Relaxed surfaces of C4Si3B22 (P1)

Miller indices refer to the conventional cell with roughly a = 5.8 Å, b = 5.8 Å, c = 10.4 Å, alpha = 123.4°, beta = 121.7°, gamma = 60.6°. A slab's termination, or an adsorbate's site, needn't be the most stable one. Unless it was free, the lattice is the bulk crystal's, which may come from another functional.

A (10-1) slab (66 B, 12 C and 9 Si atoms), relaxed in r2SCAN with the first 29 atoms held:
87
Lattice="5.804 0 0 -2.8714 8.3644 0 0 0 27.0527" pbc="T T F"
B 1.516 1.647 11.837
C 4.259 1.636 11.805
B 3.014 5.761 11.767
B 2.924 2.709 11.862
C -0.161 4.474 11.969
B -0.924 8.288 12.018
B 1.053 8.326 12.011
Si -0.056 2.573 12.471
B -1.396 5.221 12.743
Si 1.302 5.199 12.673
B -1.884 7.012 12.727
B 2.072 7.111 12.733
B 3.005 4.165 12.795
B 2.908 1.217 12.866
B -1.351 6.236 14.29
B 1.483 6.299 14.344
B 2.981 7.224 14.25
B 0.011 2.319 14.372
B 2.053 4.531 14.399
B 3.883 4.553 14.351
C 2.942 1.33 14.542
B 0.066 8.247 14.772
C 0.063 6.813 15.013
Si 0.038 0.516 15.223
B -0.877 3.522 15.225
B 0.945 3.515 15.215
B 4.333 1.848 15.286
B 1.551 1.861 15.261
B 2.92 5.76 15.264
C 1.128 0.469 7.059
B -1.991 7.265 7.148
C 2.642 3.211 7.174
B 0.082 4.639 7.212
B 4.435 0.357 7.253
Si 2.741 1.374 7.321
B -0.018 1.474 7.306
B 2.095 7.093 7.446
Si 4.076 4.033 7.728
B -0.903 5.986 7.748
B 0.018 3.028 7.948
B 1.498 4 7.903
B 1.066 5.836 7.884
B 5.778 0.037 8.257
B 0.02 6.053 9.336
B 2.957 1.13 9.405
B 1.517 5.044 9.45
B -1.508 5.149 9.427
B -0.916 3.393 9.499
B 0.92 3.377 9.496
B 2.853 7.106 9.563
C 0.039 0.208 9.836
C 2.9 5.69 10.115
B 2.007 2.337 10.294
B 3.814 2.357 10.295
Si 0.052 7.709 10.325
B 1.423 0.679 10.414
B 4.453 0.703 10.414
B -0.04 4.608 10.353
C 1.375 2.784 16.719
B 0.146 6.917 16.668
B 4.442 2.785 16.789
B 0.043 3.842 16.764
B 1.062 1.097 16.911
B 4.882 1.063 16.92
C 2.79 5.636 16.868
Si 2.835 3.772 17.377
B 0.143 5.307 17.64
Si -1.555 6.364 17.59
B 1.55 6.381 17.585
B 1.057 8.166 17.622
B -0.765 8.275 17.653
B 0.054 2.324 17.762
B 1.077 5.607 19.145
B 1.663 7.341 19.141
B 3.029 0.034 19.223
B -0.764 5.596 19.299
B -1.375 7.418 19.291
C 0.158 2.319 19.399
B 3.082 3.176 19.373
B 2.193 4.465 19.599
B 0.097 0.881 19.784
B 3.988 4.441 19.839
B 0.16 6.848 19.838
C 3.01 7.846 19.792
B 1.553 2.78 19.945
B 4.595 2.852 20.052
Si 3.076 1.565 20.578

A (11-1) slab (66 B, 12 C and 9 Si atoms), relaxed in r2SCAN with the first 29 atoms held:
87
Lattice="5.8064 0 0 2.7254 8.2895 0 0 0 27.3591" pbc="T T F"
Si 2.881 1.697 11.809
B 7.029 5.941 12.097
B 7.589 7.65 12.113
B 3.614 7.67 12.112
C 5.775 2.673 12.237
B 2.698 4.871 12.226
B 4.204 6.011 12.164
B 5.697 4.089 12.556
C 5.606 5.515 12.884
C 2.707 6.448 12.913
B 1.927 0.409 13.001
B 3.828 0.416 13.012
B 1.341 2.172 13.008
B 4.386 2.23 13.042
B 2.834 3.342 13.051
B 2.873 0.148 14.547
B 1.384 1.147 14.474
B 4.36 1.193 14.495
B 1.981 2.824 14.516
B 5.566 5.541 14.543
B 3.777 2.953 14.596
Si 2.698 6.874 14.745
C 5.775 0.538 14.994
Si 6.632 4.07 15.413
B 2.874 1.649 15.499
B 4.6 4.214 15.482
B 4.198 5.952 15.54
B 6.981 6.029 15.55
B 5.581 7.029 15.513
Si 5.803 2.81 6.52
B 1.83 0.272 7.068
B 3.441 0.459 7.178
B 3.93 7.003 7.236
B 3.215 5.369 7.456
C 2.942 3.891 7.634
B 5.142 5.803 7.661
B 4.881 1.368 7.932
B 0.906 1.451 7.942
B 7.17 7.515 7.861
B 4.27 3.128 8.021
C 2.584 6.679 8.018
C 5.64 7.344 7.971
B 1.51 3.307 8.065
B 5.739 4.267 8.117
B 1.458 2.138 9.487
B 4.293 2.051 9.479
B 5.796 1.084 9.558
B 4.902 3.722 9.574
B 2.648 6.481 9.628
B 6.68 3.897 9.656
Si 5.62 7.844 9.847
C 2.875 1.483 10.024
Si 3.714 4.974 10.437
B 5.804 2.574 10.539
B 7.495 5.157 10.543
B 4.082 6.94 10.594
B 7.111 6.903 10.628
B 2.706 7.975 10.569
Si 5.736 0.789 16.755
B 4.109 4.998 17.02
B 7.081 5.084 17.106
B 4.669 6.694 17.065
B 6.474 6.727 17.065
C 2.833 1.726 17.18
B 5.582 3.949 17.19
B 2.769 3.143 17.545
C 2.693 4.576 17.67
C 5.6 5.51 17.937
B 3.652 7.77 17.906
B 7.472 7.787 17.908
B 1.468 1.272 17.956
B 4.182 1.269 17.962
B 5.674 2.419 18
B 2.72 4.439 19.299
B 1.483 0.206 19.423
B 4.214 0.211 19.427
B 2.659 7.457 19.354
B 4.804 1.943 19.512
B 0.846 2.013 19.485
C 5.582 7.835 19.828
Si 5.581 5.932 19.942
B 2.589 5.981 20.027
B 5.763 0.677 20.065
B 1.721 3.215 20.245
B 7.276 4.847 20.445
B 3.873 5.049 20.541
Si 3.626 3.122 20.644

A (001) slab (44 B, 8 C and 6 Si atoms), relaxed in r2SCAN with the first 25 atoms held:
58
Lattice="5.8064 0 0 -2.8821 5.0378 0 0 0 29.2528" pbc="T T F"
B 0.165 1.874 11.694
B -1.184 4.366 11.743
B 1.578 4.389 11.807
C 0.188 3.515 12.091
B 1.058 0.689 12.665
B 5.069 0.743 12.806
B 3.129 4.191 12.901
B 0.267 3.564 13.542
Si 2.213 1.337 14.056
B 4.246 1.378 14.21
B 3.265 3.095 14.249
C 0.357 3.621 15.004
B 3.279 0.209 15.339
B -1.066 2.768 15.276
B 1.76 2.821 15.357
B 4.648 1.111 15.929
C 3.256 3.476 15.926
B 1.864 1.107 16.006
Si 0.341 0.158 16.686
B 3.264 0.884 16.982
B 2.349 2.461 16.978
B 4.18 2.465 16.958
B 1.31 3.143 18.153
B -0.59 3.152 18.163
B 0.365 4.71 18.185
C 0.131 0.081 7.041
B -1.378 4.368 7.238
B 0.036 1.563 7.287
B 1.671 4.351 7.251
B -1.13 2.75 7.684
B 1.519 2.741 7.779
C 0.185 5.002 7.809
Si 3.054 1.664 8.456
B -0.729 3.996 8.842
B 0.172 2.438 8.879
B 1.053 4.006 8.877
B 0.153 1.199 10.047
B -1.789 4.679 10.008
B 2.133 4.69 10.042
C 3.077 1.591 10.489
B 1.659 0.957 10.99
B 4.48 0.972 11.059
Si 3.083 3.272 11.055
C 0.366 0.05 18.657
Si 0.324 1.747 19.196
B -1.121 4.434 19.194
B 1.885 4.466 19.151
B 3.283 0.325 19.824
B 1.902 2.842 19.87
B -1.208 2.81 20.029
C 3.203 1.934 20.351
B 1.309 4.196 20.834
B -0.468 4.229 20.913
B 0.424 2.714 21.013
B 2.355 1.342 21.494
B 0.671 1.443 22.028
B 1.499 0.002 22.057
Si 2.558 4.916 22.263

A (001) slab (44 B, 8 C and 6 Si atoms), relaxed in r2SCAN with the first 25 atoms held:
58
Lattice="5.8064 0 0 -2.8821 5.0378 0 0 0 29.2528" pbc="T T F"
B 0.165 1.874 11.694
B -1.184 4.366 11.743
B 1.578 4.389 11.807
C 0.188 3.515 12.091
B 1.058 0.689 12.665
B 5.069 0.743 12.806
B 3.129 4.191 12.901
B 0.267 3.564 13.542
Si 2.213 1.337 14.056
B 4.246 1.378 14.21
B 3.265 3.095 14.249
C 0.357 3.621 15.004
B 3.279 0.209 15.339
B -1.066 2.768 15.276
B 1.76 2.821 15.357
B 4.648 1.111 15.929
C 3.256 3.476 15.926
B 1.864 1.107 16.006
Si 0.341 0.158 16.686
B 3.264 0.884 16.982
B 2.349 2.461 16.978
B 4.18 2.465 16.958
B 1.31 3.143 18.153
B -0.59 3.152 18.163
B 0.365 4.71 18.185
C 0.155 0.095 7.028
B -1.341 4.377 7.232
B 1.689 4.376 7.243
B 0.161 1.604 7.263
B -1.156 2.738 7.731
B 1.496 2.736 7.746
C 0.179 5.004 7.782
Si 3.074 1.665 8.461
B -0.722 4.007 8.842
B 0.163 2.44 8.883
B 1.066 4.006 8.861
B 0.156 1.205 10.05
B -1.786 4.688 10.006
B 2.135 4.696 10.034
C 3.072 1.589 10.487
B 1.659 0.959 10.996
Si 3.083 3.273 11.049
B 4.479 0.972 11.059
C 0.365 0.049 18.657
Si 0.325 1.747 19.196
B -1.121 4.434 19.194
B 1.885 4.466 19.151
B 3.283 0.325 19.824
B 1.902 2.842 19.87
B -1.208 2.81 20.029
C 3.204 1.934 20.352
B 1.309 4.195 20.834
B -0.468 4.229 20.914
B 0.423 2.713 21.012
B 2.356 1.34 21.494
B 0.672 1.444 22.029
B 1.499 0.002 22.058
Si 2.558 4.917 22.263
